Relaxed surfaces of Ti4GeN2 (Cmcm)

Miller indices refer to the conventional cell with roughly a = 3.2 Å, b = 10.2 Å, c = 10.7 Å. A slab's termination, or an adsorbate's site, needn't be the most stable one. Unless it was free, the lattice is the bulk crystal's, which may come from another functional.

A (023) slab (16 Ge, 32 N and 64 Ti atoms), relaxed in r2SCAN:
112
Lattice="6.3665 0 0 1.5916 18.619 0 0 0 26.3289" pbc="T T F"
Ti 3.183 1.844 7.712
Ti 6.367 1.852 7.692
Ti 1.592 15.64 7.74
Ti 3.13 18.207 7.835
Ti 6.42 18.207 7.834
Ti 3.184 5.699 8.27
Ti 6.366 5.707 8.265
N 1.593 6.93 8.471
N 4.774 6.931 8.473
Ge 1.589 3.619 8.6
Ge 4.778 3.617 8.6
Ge 1.593 13.15 8.699
N 3.143 16.345 8.702
N 6.407 16.346 8.7
Ge 4.774 13.092 8.836
N 3.183 0.323 8.915
N 6.367 0.397 8.973
N 1.593 9.781 9.031
N 4.775 9.782 9.036
Ti 3.182 8.308 9.062
Ti 6.368 8.311 9.063
Ti 3.188 11.083 9.297
Ti 6.363 11.085 9.296
Ti 4.775 17.076 9.708
Ti 1.592 17.217 9.88
Ti 3.213 14.736 10.015
Ti 6.337 14.739 10.013
Ti 1.614 1.147 10.272
Ti 4.751 1.145 10.272
Ti 1.592 6.171 10.51
Ti 4.775 6.172 10.511
Ti 3.183 3.791 10.681
Ti 6.366 3.793 10.683
Ti 1.595 9.742 11.124
Ti 4.773 9.734 11.125
N 3.184 11.074 11.388
N 6.367 11.076 11.378
N 3.183 1.904 11.569
N 6.366 1.905 11.56
Ge 3.182 7.762 11.681
Ge 6.368 7.767 11.682
Ti 4.775 12.548 11.679
Ti 1.591 12.581 11.662
N 1.593 4.587 11.814
N 4.774 4.588 11.815
Ge 3.219 17.355 11.836
Ge 6.33 17.354 11.836
N 6.373 14.04 11.95
N 3.178 14.036 11.955
Ti 4.772 15.345 12.311
Ti 1.594 15.378 12.308
Ti 1.588 2.715 12.635
Ti 4.778 2.716 12.635
Ti 6.366 0.332 12.936
Ti 3.183 0.363 12.97
Ti 6.367 5.349 13.166
Ti 3.182 5.35 13.163
Ti 6.367 10.337 13.359
Ti 3.183 10.368 13.393
Ti 1.595 7.985 13.694
Ti 4.772 7.983 13.694
Ti 3.181 13.941 14.021
Ti 6.369 13.973 14.018
N 1.597 15.283 14.374
N 4.768 15.278 14.379
N 1.591 6.113 14.514
N 4.776 6.112 14.514
Ge 1.556 11.964 14.493
Ge 4.811 11.964 14.493
Ge 3.182 2.933 14.647
Ge 6.367 2.938 14.648
Ti 6.366 16.771 14.65
Ti 3.184 16.738 14.667
N 3.184 8.794 14.768
N 6.366 8.795 14.76
N 1.591 18.244 14.941
N 4.775 18.243 14.95
Ti 1.589 0.958 15.205
Ti 4.777 0.966 15.204
Ti 3.183 6.906 15.646
Ti 6.366 6.909 15.648
Ti 1.592 4.529 15.819
Ti 4.775 4.528 15.818
Ti 1.569 9.553 16.057
Ti 4.798 9.554 16.057
Ti 1.562 14.583 16.314
Ti 4.805 14.58 16.316
Ti 3.183 12.102 16.449
Ti 6.366 12.242 16.621
Ti 1.587 18.236 17.032
Ti 4.778 18.234 17.033
N 1.591 0.919 17.298
N 4.775 0.917 17.293
Ti 3.181 2.388 17.266
Ti 6.368 2.392 17.267
N 3.183 10.303 17.356
N 6.367 10.377 17.414
Ge 6.367 16.227 17.493
N 1.632 12.974 17.627
N 4.734 12.973 17.629
Ge 3.181 16.168 17.63
Ge 1.595 7.081 17.729
Ge 4.772 7.083 17.729
N 1.591 3.769 17.858
N 4.776 3.769 17.856
Ti 3.183 4.992 18.064
Ti 6.366 5.001 18.059
Ti 1.645 11.111 18.494
Ti 4.721 11.111 18.494
Ti 3.183 8.848 18.637
Ti 6.367 8.855 18.617
Ti 3.183 13.678 18.589

A (001) slab (2 Ge, 4 N and 8 Ti atoms), relaxed in r2SCAN with the first 5 atoms held:
14
Lattice="3.1833 0 0 1.5916 5.0985 0 0 0 23.7689" pbc="T T F"
Ti 0 0 10.004
N 3.183 3.73 10.654
Ti 1.592 2.454 11.11
Ge 3.183 1.111 12.658
Ti 3.183 4.25 12.658
Ge 1.592 3.909 7.173
Ti 1.592 0.801 7.517
Ti 3.183 2.704 8.847
N 1.592 1.384 9.383
Ti 1.592 2.483 14.199
N 3.183 3.729 14.698
Ti 3.183 0.048 15.236
N 1.592 1.346 16.012
Ti 3.183 2.575 16.37

A (136) slab (16 Ge, 32 N and 64 Ti atoms), relaxed in r2SCAN:
112
Lattice="6.9853 0 0 -0.9148 17.523 0 0 0 25.8626" pbc="T T F"
Ti 5.073 10.311 7.509
N 4.324 2.296 7.576
Ge 0.934 7.449 7.589
Ti 5.373 7.607 7.837
N -0.048 10.951 7.768
Ti 0.635 4.758 7.892
Ge 3.574 15.559 8.121
Ti 4.36 0.53 8.247
Ti 1.932 11.379 8.213
Ti 2.572 2.648 8.359
N 4.16 11.92 8.383
Ti 6.046 15.426 8.477
N 0.499 2.919 8.618
Ti 6.101 12.485 8.643
N 2.442 0.684 8.844
Ti 2.876 8.532 8.818
Ti 5.471 2.927 8.994
Ti 3.008 5.765 9.047
N 4.895 9.052 9.085
Ge 1.26 13.818 9.054
Ge 5.567 5.548 9.154
Ti -0.008 9.624 9.437
Ti 0.482 0.977 9.564
Ti 1.505 16.339 9.606
Ti 3.789 13.566 9.707
N 2.048 10.183 9.799
N 5.311 1.073 9.993
Ti 4.083 10.683 10.019
Ti 0.646 6.721 10.213
N -0.548 16.346 10.167
N 2.677 7.225 10.433
Ti 0.911 3.892 10.493
Ge 3.479 3.755 10.558
Ti 3.335 1.168 10.695
Ti 4.797 7.793 10.833
Ti 4.358 16.555 10.851
Ti -0.687 14.426 11.011
Ti 1.69 11.807 11.132
Ge 6.169 11.863 11.075
N -0.098 8.374 11.22
Ti 1.918 8.884 11.379
N 4.257 14.491 11.546
N 2.261 16.742 11.469
Ti 5.52 4.886 11.671
Ti 5.71 2.051 11.834
N 0.545 5.39 11.848
Ge 1.246 1.887 12.003
Ti 0.247 16.792 12.012
Ti 2.615 5.957 12.228
Ti 2.199 14.729 12.287
Ti 4.089 12.615 12.439
Ge 3.995 10.009 12.506
N 4.718 6.527 12.613
Ti -0.469 9.887 12.576
Ti -0.239 7.038 12.8
N 0.102 14.906 12.887
N 2.074 12.673 12.976
Ti 3.33 3.018 13.062
N 5.358 3.529 13.25
Ti 3.56 0.169 13.286
Ge 6.081 0.046 13.357
Ti 5.072 14.964 13.424
Ti 0.475 4.098 13.635
Ti -0.023 12.849 13.576
Ge 1.845 8.169 13.86
Ti 1.929 10.786 13.851
N 2.546 4.665 14.014
Ti 4.366 8.004 14.029
Ti 4.556 5.169 14.192
N 4.904 13.087 14.317
N -0.085 10.836 14.394
Ti 1.172 1.171 14.483
N 3.189 1.681 14.642
Ti 0.486 15.771 14.731
Ge 2.992 15.715 14.788
Ti 2.863 13.152 14.851
Ti 5.279 2.262 15.029
Ti 4.803 11.024 15.011
Ti -0.244 8.888 15.167
Ge 6.597 6.3 15.304
N 0.414 2.83 15.43
Ti 2.179 6.163 15.369
Ti 2.445 3.334 15.65
N 2.724 11.233 15.695
Ti 5.079 16.896 15.844
N 4.765 8.982 15.87
N 0.128 17.396 16.063
Ti 5.372 14.012 16.156
Ti 2.609 9.078 16.299
Ti 0.671 11.239 16.257
Ti 3.099 0.431 16.426
Ge 4.509 4.507 16.709
N 5.181 1.003 16.778
Ti 0.083 4.291 16.816
Ge 0.916 13.761 16.809
Ti 4.605 7.128 16.869
Ti 0.214 1.524 17.044
N 0.649 9.372 17.019
N 2.592 7.136 17.244
Ti 3.06 15.094 17.219
Ti 3.115 12.153 17.385
Ti 0.518 7.407 17.504
N 5.001 15.659 17.48
Ti 5.716 9.526 17.616
Ge 5.587 12.019 17.742
Ti 0.244 16.2 17.65
Ti 4.703 2.448 18.025
Ti 2.456 5.298 17.971
N 2.224 16.628 18.095
Ge 2.156 2.607 18.273
N 5.752 7.759 18.287
Ti 4.088 17.267 18.354

A (112) slab (8 Ge, 16 N and 32 Ti atoms), relaxed in r2SCAN:
56
Lattice="5.3411 0 0 1.8972 12.2332 0 0 0 25.1867" pbc="T T F"
Ge 6.44 11.522 7.411
Ti 0.826 1.166 7.557
N 6.051 7.629 7.703
N 5.091 2.565 8.189
Ti 1.745 9.072 8.395
Ti 4.086 11.018 8.387
Ti 1.58 6.359 8.774
Ti 3.468 1.515 8.858
Ti 4.78 4.381 8.886
Ti 4.462 7.718 8.851
N 1.638 0.484 9.321
Ge 2.321 3.983 9.314
N 2.574 7.702 9.88
Ti 0.638 2.126 10.01
N 5.239 6.153 9.976
Ti 1.843 11.73 10.036
Ge 5.423 9.835 10.176
N 4.249 1.179 10.71
Ti 3.072 9.373 11.007
Ti 6.279 7.533 11.169
Ti 2.471 0.068 11.301
Ti 3.471 6.187 11.289
Ti 6.007 4.816 11.383
Ti 3.722 3.061 11.469
N 2.604 11.192 11.913
Ge 1.454 2.557 12.369
Ti 5.016 0.649 12.539
N 4.278 4.691 12.607
N 1.661 6.19 12.579
Ti 6.264 10.231 12.648
Ge 4.485 8.324 12.818
N 5.232 11.922 13.273
Ti 2.217 7.819 13.718
Ti 5.273 6.065 13.804
Ti 2.468 4.693 13.898
Ti 3.468 10.812 13.886
Ti 5.002 3.348 14.018
Ti 2.868 1.507 14.18
N 1.69 9.701 14.476
Ge 0.516 1.045 15.011
N 6.041 4.728 15.21
Ti 5.301 8.754 15.177
Ti 5.994 11.383 15.151
N 3.366 3.178 15.307
Ge 3.619 6.898 15.872
N 4.301 10.397 15.865
Ti 1.477 3.163 16.336
Ti 1.159 6.5 16.301
Ti 2.471 9.365 16.328
Ti 4.359 4.521 16.412
Ti 4.195 1.808 16.791
Ti 3.75 12.096 16.8
N 6.19 8.315 16.998
N 5.23 3.252 17.484
Ti 5.113 9.715 17.63
Ge 6.738 11.591 17.776

A (011) slab (6 Ge, 12 N and 24 Ti atoms), relaxed in r2SCAN with the first 19 atoms held:
42
Lattice="3.1833 0 0 0 14.7206 0 0 0 25.8692" pbc="T T F"
N 1.592 2.756 10.731
Ti 0 13.097 10.941
Ti 1.592 7.965 11.027
Ge 0 5.919 11.131
Ti 1.592 0.737 11.165
N 0 9.179 11.632
Ti 0 3.235 12.168
Ti 1.592 10.595 12.168
N 0 12.012 12.705
Ge 0 0.551 13.205
Ti 1.592 5.732 13.172
Ti 1.592 13.225 13.309
Ti 0 8.093 13.395
N 1.592 3.714 13.605
N 0 6.288 14.408
Ti 1.592 1.908 14.619
Ti 0 11.497 14.704
Ti 0 4.269 14.842
Ge 1.592 9.451 14.808
Ge 1.592 2.247 7.304
Ti 0 4.427 7.449
N 1.592 5.633 7.88
Ti 0 6.923 8.698
Ti 1.592 14.469 8.718
N 1.592 8.395 8.989
Ge 1.592 11.774 9.298
Ti 0 2.217 9.462
Ti 0 9.626 9.522
Ti 1.592 4.556 9.736
N 0 0.187 9.906
N 1.592 12.698 15.338
Ti 0 14.175 15.702
Ti 1.592 6.806 15.823
N 1.592 0.724 16.474
Ti 0 9.34 16.849
Ti 0 1.894 16.912
Ge 1.592 4.029 16.937
Ti 1.592 11.633 17.084
N 0 7.355 17.292
N 1.592 9.837 17.954
Ti 0 5.627 18.168
Ti 1.592 7.885 18.498

A (023) slab (8 Ge, 16 N and 32 Ti atoms), relaxed in r2SCAN with the first 23 atoms held:
56
Lattice="3.1833 0 0 1.5916 18.619 0 0 0 26.0857" pbc="T T F"
Ti 1.592 9.762 11.112
N 3.183 11.071 11.465
N 3.183 1.915 11.571
Ge 3.183 7.776 11.618
Ti 1.592 12.565 11.711
Ge 3.183 17.354 11.804
N 1.592 4.596 11.85
N 3.183 14.06 11.957
Ti 1.592 15.369 12.31
Ti 1.592 2.703 12.674
Ti 3.183 0.345 12.921
Ti 3.183 5.35 13.164
Ti 3.183 10.355 13.408
Ti 1.592 7.996 13.655
Ti 3.183 13.95 14.019
N 1.592 15.259 14.372
N 1.592 6.103 14.479
Ge 1.592 11.965 14.525
Ti 3.183 16.754 14.618
Ge 3.183 2.923 14.711
N 3.183 8.785 14.758
N 1.592 18.248 14.864
Ti 1.592 0.938 15.217
Ti 1.592 15.633 7.614
Ti 3.183 1.885 7.696
Ti 3.183 18.198 7.775
Ti 3.183 5.722 8.257
N 1.592 6.953 8.456
Ge 1.592 3.638 8.64
Ge 1.592 13.166 8.698
N 3.183 16.321 8.686
N 3.183 0.382 8.918
Ti 3.183 8.339 9.037
N 1.592 9.823 9.028
Ti 3.183 11.117 9.319
Ti 1.592 17.17 9.777
Ti 3.183 14.747 10.046
Ti 1.592 1.185 10.248
Ti 1.592 6.165 10.491
Ti 3.183 3.802 10.717
Ti 3.183 6.905 15.612
Ti 1.592 4.541 15.832
Ti 1.592 9.544 16.054
Ti 1.592 14.557 16.371
Ti 3.183 12.206 16.548
Ti 1.592 18.218 16.997
N 1.592 0.921 17.293
Ti 3.183 2.379 17.29
N 3.183 10.364 17.386
N 1.592 12.861 17.527
Ge 3.183 16.214 17.46
Ge 1.592 7.08 17.691
N 1.592 3.774 17.869
Ti 3.183 5.004 18.075
Ti 1.592 11.111 18.473
Ti 3.183 8.851 18.607

A (013) slab (14 Ge, 28 N and 56 Ti atoms), relaxed in r2SCAN with the first 42 atoms held:
98
Lattice="3.1833 0 0 0 32.3809 0 0 0 28.4918" pbc="T T F"
Ti 1.592 7.824 12.048
N 0 13.789 11.997
Ge 1.592 24.263 12.134
N 0 2.841 12.44
Ti 1.592 4.197 12.428
Ti 1.592 20.207 12.365
Ti 1.592 1.336 12.606
Ti 0 17.526 12.606
Ti 1.592 14.845 12.846
Ti 1.592 30.855 12.784
N 0 32.211 12.771
Ge 1.592 10.789 13.077
N 0 21.263 13.215
Ti 1.592 27.228 13.163
Ti 0 12.64 13.719
N 1.592 18.606 13.668
Ge 0 29.08 13.806
Ti 0 25.024 14.037
N 1.592 7.658 14.112
Ti 0 9.014 14.099
Ti 0 6.152 14.277
Ti 1.592 22.343 14.277
N 1.592 4.647 14.443
Ti 0 3.291 14.455
Ti 0 19.662 14.518
Ge 0 15.606 14.749
Ti 0 32.045 14.835
N 1.592 26.08 14.886
N 0 23.422 15.34
Ti 1.592 17.457 15.391
Ge 1.592 1.515 15.477
Ti 1.592 29.84 15.708
N 0 12.475 15.783
Ti 1.592 13.83 15.771
Ti 1.592 10.969 15.949
Ti 0 27.159 15.949
Ti 1.592 8.108 16.127
N 0 9.463 16.114
Ti 1.592 24.479 16.189
Ge 1.592 20.423 16.42
Ti 1.592 4.481 16.507
N 0 30.897 16.558
Ti 0 5.877 7.575
N 1.592 6.872 8.191
Ti 0 12.855 8.367
Ge 1.592 14.865 8.654
N 0 4.361 8.779
Ti 1.592 10.568 8.955
Ti 0 7.83 9.415
Ti 1.592 5.253 9.626
Ge 1.592 1.098 9.726
N 0 11.606 9.866
Ti 1.592 17.601 10.004
Ti 0 3.001 10.311
N 1.592 9.012 10.301
Ge 0 19.604 10.361
Ti 0 15.382 10.646
Ti 0 31.663 10.706
N 1.592 30.309 10.781
Ti 1.592 12.711 10.951
N 1.592 27.394 10.997
Ti 0 10.035 11.146
Ti 0 26.154 11.144
Ti 0 28.899 11.175
Ge 0 6.001 11.513
N 1.592 16.44 11.58
Ti 0 22.345 11.609
N 1.592 28.248 17.03
Ti 0 22.265 17.057
Ti 0 2.232 17.39
Ti 0 18.638 17.42
Ge 0 6.452 17.517
Ti 0 15.764 17.51
N 1.592 17.294 17.481
Ti 1.592 31.947 17.64
N 1.592 14.345 17.799
Ti 0 12.986 17.864
Ti 0 29.311 17.899
Ti 0 9.33 18.057
Ge 0 25.229 18.053
N 1.592 3.333 18.225
N 0 0.695 18.709
Ti 1.592 27.07 18.737
Ge 1.592 11.135 18.882
Ti 0 4.287 19.087
N 0 22.086 19.146
Ti 1.592 23.439 19.064
Ti 1.592 20.562 19.199
Ti 1.592 17.805 19.437
N 0 19.086 19.505
Ti 1.592 1.769 19.592
Ge 1.592 29.997 19.869
Ti 0 31.946 20.287
Ti 0 25.344 20.734
Ti 0 28.065 20.773
N 1.592 26.819 20.913
Ti 0 22.594 21.086
N 1.592 23.86 21.145

A (025) slab (12 Ge, 24 N and 48 Ti atoms), relaxed in r2SCAN with the first 36 atoms held:
84
Lattice="3.1833 0 0 1.5916 27.6149 0 0 0 27.355" pbc="T T F"
N 1.592 17.313 11.18
N 3.183 3.679 11.252
Ti 3.183 12.316 11.27
Ti 1.592 10.063 12.009
Ge 1.592 14.125 12.024
Ge 1.592 0.619 12.149
Ti 3.183 7.372 12.086
Ti 1.592 4.682 12.164
Ti 3.183 2.428 12.903
N 3.183 11.066 12.921
N 3.183 25.046 12.993
Ti 1.592 20.666 13.071
N 3.183 22.02 13.141
Ti 1.592 23.533 13.067
Ti 1.592 26.4 13.062
N 1.592 8.386 13.213
Ti 1.592 17.023 13.231
Ti 1.592 12.079 14.047
Ti 3.183 14.769 13.969
Ge 3.183 18.832 13.984
Ge 3.183 5.326 14.109
Ti 3.183 9.388 14.124
Ti 1.592 7.135 14.863
N 1.592 15.772 14.881
Ti 1.592 0.625 15.027
N 3.183 2.138 14.953
Ti 1.592 3.492 15.022
Ti 3.183 25.373 15.031
N 1.592 26.727 15.101
N 3.183 13.092 15.173
Ti 3.183 21.73 15.191
Ti 1.592 19.476 15.929
Ge 1.592 23.539 15.944
Ti 3.183 16.786 16.007
Ge 1.592 10.033 16.07
Ti 1.592 14.095 16.085
Ti 3.183 2.942 7.559
Ge 1.592 4.938 7.969
Ti 1.592 0.617 8.054
Ge 3.183 18.842 8.192
Ti 1.592 25.697 8.355
N 3.183 1.631 9.005
N 3.183 12.654 9.116
N 3.183 15.585 9.084
Ti 1.592 16.935 9.095
Ti 1.592 20.587 9.132
Ti 1.592 11.404 9.181
N 3.183 26.562 9.309
Ti 1.592 7.5 9.416
Ti 1.592 14.14 9.388
Ge 1.592 23.425 9.762
Ti 3.183 5.334 9.993
Ge 3.183 9.429 9.972
Ti 1.592 2.663 10.146
Ti 1.592 27.604 10.212
Ti 3.183 25.262 10.943
N 1.592 6.338 10.983
Ti 3.183 15.957 11.132
Ti 3.183 18.83 11.118
N 1.592 20.35 11.073
Ti 3.183 21.759 11.087
Ti 3.183 11.835 16.836
N 3.183 20.455 16.847
Ti 3.183 5.329 16.871
N 1.592 6.849 16.931
Ti 3.183 8.203 16.948
Ti 3.183 2.546 17.056
N 1.592 3.912 17.067
N 1.592 17.847 17.138
Ti 1.592 26.431 17.231
Ti 1.592 21.569 17.839
Ti 3.183 24.177 17.838
Ge 1.592 0.678 17.908
Ge 3.183 14.675 18.093
Ti 3.183 18.835 18.104
Ti 1.592 16.6 18.629
Ti 1.592 9.993 18.733
N 1.592 25.009 18.729
Ti 1.592 7.228 18.905
Ti 1.592 12.712 18.922
N 3.183 8.489 19.049
N 3.183 11.46 18.996
N 3.183 22.442 19.128
Ti 1.592 23.394 19.817

A (012) slab (10 Ge, 20 N and 40 Ti atoms), relaxed in r2SCAN with the first 28 atoms held:
70
Lattice="3.1833 0 0 0 22.9919 0 0 0 26.8329" pbc="T T F"
Ge 0 4.382 11.394
Ti 1.592 16.112 11.515
Ti 1.592 19.755 11.667
Ti 0 8.429 11.755
Ti 1.592 11.116 11.907
N 0 21.098 11.852
Ti 1.592 22.612 11.907
N 0 1.134 11.962
Ti 1.592 2.477 12.147
Ti 0 13.803 12.059
Ti 1.592 6.12 12.298
Ge 0 17.85 12.42
N 0 12.029 13.115
N 1.592 14.725 13.053
Ge 1.592 8.904 13.748
Ti 0 20.634 13.869
Ti 0 1.286 14.021
Ti 1.592 12.951 14.109
N 1.592 2.628 14.206
Ti 0 4.142 14.261
N 1.592 5.656 14.316
Ti 0 15.638 14.261
Ti 1.592 18.326 14.413
Ti 0 6.999 14.501
Ti 0 10.643 14.653
Ge 1.592 22.372 14.774
N 0 19.247 15.407
N 1.592 16.552 15.469
Ti 0 4.855 7.548
N 1.592 5.746 8.315
N 0 3.153 8.495
Ge 1.592 22.801 9.027
Ti 0 11.503 9.297
Ti 0 15.364 9.355
N 1.592 16.611 9.396
Ti 1.592 3.906 9.453
Ti 1.592 9.245 9.641
N 1.592 19.516 9.607
Ti 0 6.503 9.673
Ti 0 20.866 9.731
Ti 0 18.066 9.793
Ti 0 1.609 9.867
Ge 1.592 13.357 10.017
N 0 10.149 10.689
N 1.592 7.528 10.758
Ge 0 13.416 16.068
Ti 1.592 2.251 16.228
Ti 1.592 5.74 16.384
N 0 7.14 16.524
Ti 0 17.483 16.495
Ti 1.592 8.657 16.613
Ti 1.592 20.151 16.618
N 0 10.162 16.72
Ti 1.592 11.516 16.838
Ti 0 22.851 16.759
Ti 1.592 15.153 16.996
Ge 0 3.976 17.569
N 1.592 0.828 17.743
N 0 21.126 17.828
Ti 0 6.733 18.438
Ge 1.592 17.919 18.538
Ti 0 13.184 18.714
Ti 0 1.604 18.775
Ti 0 10.375 18.806
N 1.592 11.716 18.911
Ti 1.592 22.061 18.863
N 1.592 14.637 19.112
Ti 0 15.887 19.156
Ti 0 19.787 19.234
Ge 1.592 8.391 19.532

A (045) slab (14 Ge, 28 N and 56 Ti atoms), relaxed in r2SCAN with the first 41 atoms held:
98
Lattice="3.1833 0 0 1.5916 33.1773 0 0 0 27.0983" pbc="T T F"
N 3.183 1.155 11.307
Ge 3.183 31.145 11.26
Ti 1.592 9.012 11.537
Ti 3.183 19.067 11.564
Ti 1.592 29.123 11.591
N 1.592 3.802 11.82
Ge 3.183 6.99 11.867
N 3.183 10.285 12.003
Ti 3.183 24.032 12.245
Ti 1.592 21.661 12.284
Ti 1.592 11.753 12.38
Ti 1.592 1.844 12.475
Ti 1.592 32.65 12.514
N 3.183 13.22 12.756
Ge 3.183 16.515 12.892
N 1.592 19.703 12.939
Ti 3.183 4.438 13.195
Ti 1.592 14.493 13.222
Ti 3.183 27.56 13.168
N 3.183 22.35 13.452
Ge 1.592 25.538 13.499
N 1.592 28.833 13.635
Ti 1.592 7.031 13.916
Ti 3.183 9.402 13.876
Ti 3.183 30.3 14.011
Ti 1.592 18.02 14.146
Ti 3.183 20.392 14.106
N 1.592 31.767 14.387
Ge 3.183 1.885 14.523
N 1.592 5.073 14.57
Ti 3.183 12.93 14.8
Ti 1.592 22.985 14.827
Ti 3.183 33.04 14.854
N 3.183 7.72 15.083
Ge 1.592 10.908 15.13
N 1.592 14.203 15.266
Ti 3.183 25.578 15.547
Ti 1.592 27.95 15.508
Ti 3.183 15.67 15.643
Ti 3.183 5.762 15.738
Ti 1.592 3.391 15.778
Ti 3.183 32.271 7.416
Ti 3.183 1.362 7.476
N 3.183 30.395 8.178
Ti 3.183 5.195 8.341
Ge 1.592 3.078 8.519
N 1.592 6.406 8.649
N 1.592 32.933 8.557
Ti 3.183 17.722 9.032
Ti 1.592 19.999 9.111
Ti 3.183 28.708 9.24
Ti 1.592 31.014 9.221
Ti 3.183 7.751 9.345
N 1.592 9.205 9.47
Ge 1.592 12.538 9.599
N 3.183 15.894 9.819
Ti 3.183 10.499 9.88
Ti 1.592 0.476 9.953
Ti 1.592 23.803 9.96
N 1.592 18.37 10.177
Ge 3.183 21.691 10.187
N 3.183 25.012 10.269
Ti 3.183 3.099 10.617
Ti 1.592 5.476 10.614
Ti 3.183 14.1 10.825
Ti 1.592 16.459 10.851
Ti 1.592 26.353 10.897
N 3.183 27.86 11.097
N 1.592 17.121 16.094
Ge 1.592 20.438 16.116
N 3.183 23.629 16.207
Ti 1.592 8.335 16.461
Ti 3.183 18.423 16.478
Ti 1.592 31.525 16.522
N 1.592 26.264 16.737
N 3.183 32.792 16.919
Ti 3.183 1.097 17.044
Ge 3.183 29.429 17.001
Ti 1.592 13.36 17.115
Ti 3.183 10.923 17.167
Ti 3.183 21.94 17.374
Ti 1.592 24.297 17.407
N 1.592 2.428 17.738
Ge 1.592 5.75 17.832
N 3.183 9.02 17.858
Ti 3.183 26.831 17.871
Ti 3.183 3.641 18.04
Ti 1.592 16.95 18.195
N 1.592 11.672 18.329
Ge 3.183 14.835 18.597
N 3.183 18.229 18.564
Ti 1.592 19.725 18.67
Ti 3.183 7.412 18.937
Ti 1.592 9.72 19.068
N 3.183 21.095 19.343
Ti 3.183 12.264 19.457
Ti 1.592 22.338 19.638
Ge 3.183 24.529 19.558
